Relaxed structures: amorphous Co89B6Y5

A learned potential made each cell by melting and quenching, and DFT then relaxed it at 0 K.

A cell of the glass, with its volume free (6 B, 89 Co and 5 Y atoms), relaxed in r2SCAN:
100
Lattice="10.4535 0 0 0 10.4535 0 0 0 10.4535" pbc="T T T"
Co 8.744 0.186 0.01
Co 3.783 2.102 0.235
Co 2.9 4.426 0.418
Co 0.935 8.587 0.392
Co 6.912 7.063 0.538
Co 5.224 4.034 0.775
Co 9.888 3.85 0.907
Co 7.576 4.761 0.895
Co 4.567 6.391 0.866
Co 3.165 8.72 0.899
Co 7.939 2.457 1.19
Co 1.638 2.433 1.266
Co 2.232 6.65 1.522
B 7.972 8.663 1.494
Co 5.706 1.431 1.562
B 1.242 10.403 1.636
Co 10.027 1.354 1.746
Co 3.314 0.44 1.908
Co 9.86 9.439 1.879
Co 7.843 0.259 2.182
Y 9.767 6.702 2.186
Co 1.243 4.592 2.256
Y 5.583 9.232 2.501
Co 3.873 2.711 2.566
Co 6.329 3.464 2.714
Co 3.711 5.06 2.74
Co 1.742 8.798 2.83
Co 8.687 4.381 3.16
Y 6.328 6.174 3.2
Co 1.674 1.183 3.329
Co 3.662 7.404 3.263
Co 0.036 2.91 3.455
Co 8.162 2.154 3.615
Co 8.285 8.63 3.615
Co 9.921 0.313 3.893
Co 1.722 6.227 3.924
Co 5.747 1.587 3.98
Co 3.427 9.802 4.095
Co 2.376 3.712 4.195
B 0.264 4.87 4.173
Co 0.153 8.567 4.41
Co 7.566 0.121 4.559
Co 3.52 1.59 4.812
Co 4.775 3.762 4.75
Co 7.121 3.951 5.028
Co 8.156 6.234 5.328
Co 2.37 8.019 5.271
Co 4.828 8.001 5.253
Co 1.37 10.415 5.344
Co 3.566 5.796 5.414
B 9.001 8.008 5.438
Co 5.369 10.239 5.431
Co 1.086 2.29 5.556
Co 9.501 4.105 5.572
Co 0.051 6.547 5.634
Co 9.256 1.7 5.664
Co 5.887 6.021 5.887
Co 7.106 8.603 5.889
Co 1.358 4.685 6.082
Co 9.409 9.87 6.31
B 2.647 1.431 6.588
Co 3.332 9.954 6.59
Co 7.148 0.607 6.729
Co 5.052 1.784 6.704
Co 3.179 3.367 6.702
Co 7.788 2.826 7.045
Co 0.915 8.709 6.981
Co 5.702 4.006 7.059
Co 1.957 6.635 7.233
Co 7.983 5.088 7.318
Co 3.939 7.787 7.347
Co 9.177 7.66 7.458
Co 0.084 2.991 7.566
Co 1.146 0.707 7.696
Co 10.241 5.362 7.857
Co 4.182 5.6 7.988
Co 5.327 9.791 8.01
Co 9.102 1.158 8.112
Y 6.618 7.158 8.255
Co 7.912 9.598 8.307
Co 3.552 1.081 8.413
Co 2.019 4.705 8.534
Co 2.516 9.098 8.798
Co 4.188 3.505 8.91
Co 10.322 9.68 8.92
Co 0.474 7.368 8.969
Co 1.941 2.544 9.201
Co 8.676 3.625 9.21
Co 6.431 4.609 9.24
Y 6.448 1.732 9.329
B 0.251 3.926 9.403
Co 2.77 6.826 9.588
Co 8.836 5.953 9.716
Co 4.747 8.117 9.78
Co 10.263 1.91 9.926
Co 1.907 0.383 10.232
Co 8.925 8.221 10.156
Co 4.466 10.358 10.269
Co 0.806 5.593 10.418
Co 6.693 9.412 10.361

A cell of the glass, with its volume free (6 B, 89 Co and 5 Y atoms), relaxed in r2SCAN:
100
Lattice="10.4725 0 0 0 10.4725 0 0 0 10.4725" pbc="T T T"
Co 2.157 2.189 0.076
Co 7.019 9.778 0.153
Co 2.88 8.364 0.291
Co 8.164 1.376 0.441
Co 5.896 5.47 0.447
Co 0.299 5.282 0.817
Co 7.529 7.632 0.827
B 0.61 3.254 0.863
Co 2.536 4.291 0.935
Co 5.209 8.043 0.927
Co 4.632 10.466 0.932
Co 0.013 1.236 1.024
Co 9.792 7.466 1.074
Co 8.387 5.515 1.211
Co 0.812 9.276 1.236
Co 2.41 0.395 1.504
Co 3.805 6.298 1.454
Co 5.967 1.747 1.607
Co 7.114 3.712 1.75
Co 1.566 6.84 1.808
Co 3.649 2.379 1.997
Co 9.044 9.637 2.021
Co 9.643 3.745 2.25
Co 4.859 4.323 2.369
Co 6.254 6.451 2.483
Co 1.298 2.55 2.609
Y 6.393 9.51 2.981
Co 10.146 5.857 3.096
Co 8.308 7.404 3.062
Co 2.207 4.898 3.168
Y 2.978 8.781 3.173
Co 0.61 0.106 3.316
Co 0.173 8.192 3.302
Co 4.328 0.732 3.444
B 2.393 1.119 3.455
Y 8.64 1.635 3.547
Co 5.647 2.691 3.882
Co 3.231 2.913 4.343
Co 0.341 3.895 4.391
Y 7.615 4.874 4.448
Co 8.887 9.427 4.389
Y 4.336 6.189 4.555
Co 1.3 6.511 4.827
Co 0.937 1.774 5.029
Co 9.473 7.217 5.102
Co 2.679 0.195 5.254
Co 6.933 7.786 5.29
Co 4.819 9.484 5.394
Co 0.497 9.478 5.53
Co 4.822 1.336 5.656
Co 7.095 10.265 5.791
Co 6.928 2.215 5.912
Co 2.3 4.501 5.878
Co 2.419 8.214 6.007
Co 9.186 2.946 6.102
Co 4.816 3.943 6.156
Co 10.115 5.221 6.15
Co 9.266 0.673 6.433
Co 3 2.232 6.744
Co 8.721 8.779 6.669
Co 5.941 6.213 6.892
Co 0.792 3.204 7.074
Co 8.36 6.445 7.109
Co 4.521 8.082 7.077
Co 1.163 0.742 7.163
Co 0.243 7.5 7.172
Co 7.117 4.241 7.267
Co 3.472 5.944 7.352
Co 5.689 0.194 7.543
Co 3.278 10.129 7.458
Co 6.695 8.352 7.74
Co 1.241 5.575 7.784
Co 5.369 2.526 7.884
Co 7.829 2.117 8.135
Co 9.244 4.14 8.139
Co 10.358 9.591 8.084
Co 2.513 8.07 8.379
Co 7.983 10.364 8.467
B 1.715 2.065 8.584
Co 3.056 3.738 8.591
Co 5.212 4.753 8.579
Co 10.057 1.636 8.868
Co 3.727 1.295 9.051
Co 7.235 6.054 9.111
Co 8.667 8.025 9.081
Co 4.616 6.914 9.271
Co 4.875 9.335 9.275
Co 0.83 3.888 9.413
Co 9.763 5.995 9.353
Co 1.402 0.069 9.594
Co 6.076 1.201 9.702
Co 0.644 7.936 9.715
B 6.383 7.956 9.7
Co 6.988 3.58 9.763
Co 2.241 6.089 9.817
B 3.225 10.147 10.045
B 3.978 5.096 10.199
Co 9.503 9.888 10.261
Co 4.692 3.165 10.437
Co 9.193 3.428 10.434

A cell of the glass, with its volume free (6 B, 89 Co and 5 Y atoms), relaxed in r2SCAN:
100
Lattice="10.4783 0 0 0 10.4783 0 0 0 10.4783" pbc="T T T"
Co 7.17 1.815 0.05
Co 4.67 5.57 0.047
Co 5.66 10.215 0.009
Co 3.097 1.047 0.054
Co 9.763 9.202 0.077
Co 3.319 7.412 0.471
B 0.347 5.978 0.552
Y 9.941 1.714 1.1
Co 4.999 2.284 1.081
Co 8.004 10.355 1.129
Co 4.422 9.061 1.422
Y 1.619 9.542 1.419
Co 0.99 4.302 1.533
Co 3.496 4.518 1.685
Y 8.643 4.811 1.686
Co 10.079 7.424 1.725
Co 2.43 2.463 1.834
Y 6.994 7.956 1.815
Co 5.875 4.519 1.89
Co 1.928 6.536 2.025
Co 5.99 0.435 2.285
Co 7.145 2.42 2.263
Co 3.687 0.584 2.436
Co 4.605 6.472 2.451
Co 9.539 9.491 2.67
Co 4.586 2.759 3.323
Co 3.273 8.157 3.265
Co 0.387 3.191 3.453
Co 0.367 5.752 3.475
Co 2.405 4.332 3.715
Co 0.776 8.201 3.798
Co 5.216 9.354 3.802
Co 7.658 9.98 3.836
Co 8.806 2.342 3.882
Co 6.769 6.126 3.907
Co 8.893 7.223 3.865
Co 2.156 1.854 4.024
Co 6.942 3.913 4.092
Co 2.412 9.999 4.192
Co 0.169 0.421 4.269
Co 4.592 4.86 4.304
Co 6.623 1.533 4.46
Co 4.311 0.927 4.726
Co 9.35 4.534 4.7
Co 2.389 6.584 4.729
Co 4.825 7.134 4.847
Co 9.483 9.093 5.312
Co 7.046 7.964 5.475
Co 8.598 0.822 5.625
Co 10.45 6.816 5.58
Co 5.443 3.008 5.746
Co 1.208 4.709 5.701
Co 0.194 2.396 5.77
Co 3.049 3.107 5.825
Co 6.176 10.108 5.813
Co 3.863 9.18 5.859
Co 1.332 8.921 6.005
Co 2.161 0.769 6.143
Co 8.254 5.913 6.101
Co 7.904 3.276 6.204
Co 6.065 5.282 6.152
Co 3.583 5.49 6.549
B 8.885 7.761 6.7
Co 4.467 1.05 6.974
Co 0.07 0.28 7.072
Co 9.872 4.215 7.127
Co 5.078 7.599 7.134
Co 1.72 6.967 7.166
B 9.056 1.868 7.266
Co 8.03 9.635 7.263
Co 6.898 1.437 7.362
B 6.502 3.664 7.665
Co 4.466 3.41 7.794
Co 10.01 6.406 7.901
Co 1.863 4.142 7.961
Co 7.325 7.357 7.954
Co 5.721 9.675 8.052
Co 2.551 1.862 8.2
Co 10.062 8.745 8.225
Co 5.523 5.611 8.328
Co 0.163 2.381 8.429
Co 7.922 5.097 8.353
Y 2.925 9.474 8.531
B 3.623 4.918 8.728
Co 3.376 6.823 8.698
Co 8.317 2.944 8.833
Co 8.961 0.559 9.005
B 6.987 0.385 9.097
Co 5.04 1.515 9.175
Co 0.865 0.409 9.495
Co 10.338 4.612 9.574
Co 7.657 8.939 9.593
Co 5.351 7.876 9.677
Co 6.192 3.777 9.799
Co 1.023 7.439 9.769
Co 3.692 3.344 10.025
Co 9.111 6.874 10.017
Co 1.482 2.884 10.183
Co 2.17 5.3 10.181
Co 6.898 6.183 10.194

A cell of the glass, with its volume free (6 B, 89 Co and 5 Y atoms), relaxed in r2SCAN:
100
Lattice="10.4793 0 0 0 10.4793 0 0 0 10.4793" pbc="T T T"
Co 8.776 6.219 0.077
Co 6.289 5.956 0.151
Co 0.849 6.906 0.23
Co 5.242 8.124 0.422
Co 2.529 8.667 0.376
B 0.413 9.021 0.501
Co 8.356 1.615 0.591
Co 2.402 4.008 0.568
Co 0.337 2.386 0.654
Co 5.869 1.642 0.757
Co 6.738 3.756 1.04
Co 4.566 10.253 0.987
B 9.656 7.838 1.2
Co 7.479 7.953 1.251
Co 9.027 3.877 1.369
Co 4.524 4.683 1.441
Co 9.11 9.954 1.584
Co 0.855 0.16 1.702
Co 3.887 2.228 1.775
B 3.74 8.048 1.763
Co 6.789 10.059 2.02
Co 0.801 4.221 2.119
Co 2.409 6.196 2.062
Co 7.568 5.829 2.208
Co 10.033 6.05 2.271
Co 0.909 8.246 2.325
Co 5.247 6.706 2.36
Co 1.71 2.064 2.525
Co 2.917 10.263 2.589
Co 9.724 1.902 2.73
Co 7.333 1.86 2.781
Co 5.499 3.462 3.136
Co 2.936 4.009 3.105
Co 9.136 8.123 3.134
Co 5.008 8.956 3.077
Co 5.27 0.823 3.282
Co 8.117 3.951 3.541
B 4.364 5.343 3.508
Co 2.798 7.974 3.575
Co 6.906 7.821 3.784
Co 8.24 10.257 3.839
Co 8.65 6.167 4.34
Co 6.365 5.464 4.366
Co 0.483 7.132 4.496
Y 0.566 10.244 4.563
B 6.796 1.067 4.712
Co 2.519 5.751 4.65
Y 3.305 1.875 4.846
Y 0.242 3.978 4.831
Co 4.695 7.037 4.845
Co 8.638 1.988 4.908
Co 3.802 9.605 4.955
Co 6.454 3.073 5.214
Co 6.179 9.675 5.231
Co 4.344 4.371 5.286
Co 8.715 8.435 5.339
Co 2.486 7.856 5.848
Co 8.097 4.543 6.084
Co 8.532 0.038 6.273
Co 6.868 7.271 6.277
Co 9.394 6.439 6.466
Co 6.654 1.257 6.824
Co 5.888 5.155 6.835
Co 1.225 6.081 6.758
Co 4.594 8.307 6.819
Co 0.412 8.353 6.751
Co 4.506 0.201 6.932
Co 0.701 2.098 6.95
Co 2.441 4.011 6.889
Co 3.645 6.003 6.927
Co 4.913 2.742 6.984
Co 2.273 9.954 7.048
Co 8.691 2.528 7.143
B 6.861 3.486 7.523
Co 2.897 1.793 7.563
Co 6.517 9.453 7.642
Co 10.431 0.15 7.687
Co 10.223 4.42 7.736
Co 8.743 8.489 7.701
Co 7.736 5.897 8.193
Co 2.587 7.689 8.417
Co 8.31 0.314 8.645
Co 10.251 6.708 8.639
Co 5.139 6.751 8.574
Co 1.489 3.209 8.946
Co 1.976 5.47 8.941
Co 5.17 0.881 9.01
Co 0.764 8.929 8.986
Co 4.436 9.118 9.024
Co 7.028 2.187 9.132
Co 9.751 2.371 9.118
Y 4.625 3.894 9.276
Co 7.048 7.843 9.262
Co 8.15 4.118 9.548
Y 2.488 0.832 10.018
Co 9.076 8.679 9.975
Co 10.195 0.325 10.091
Co 0.059 4.661 10.199
Co 6.818 10.025 10.214
Co 3.55 6.452 10.443
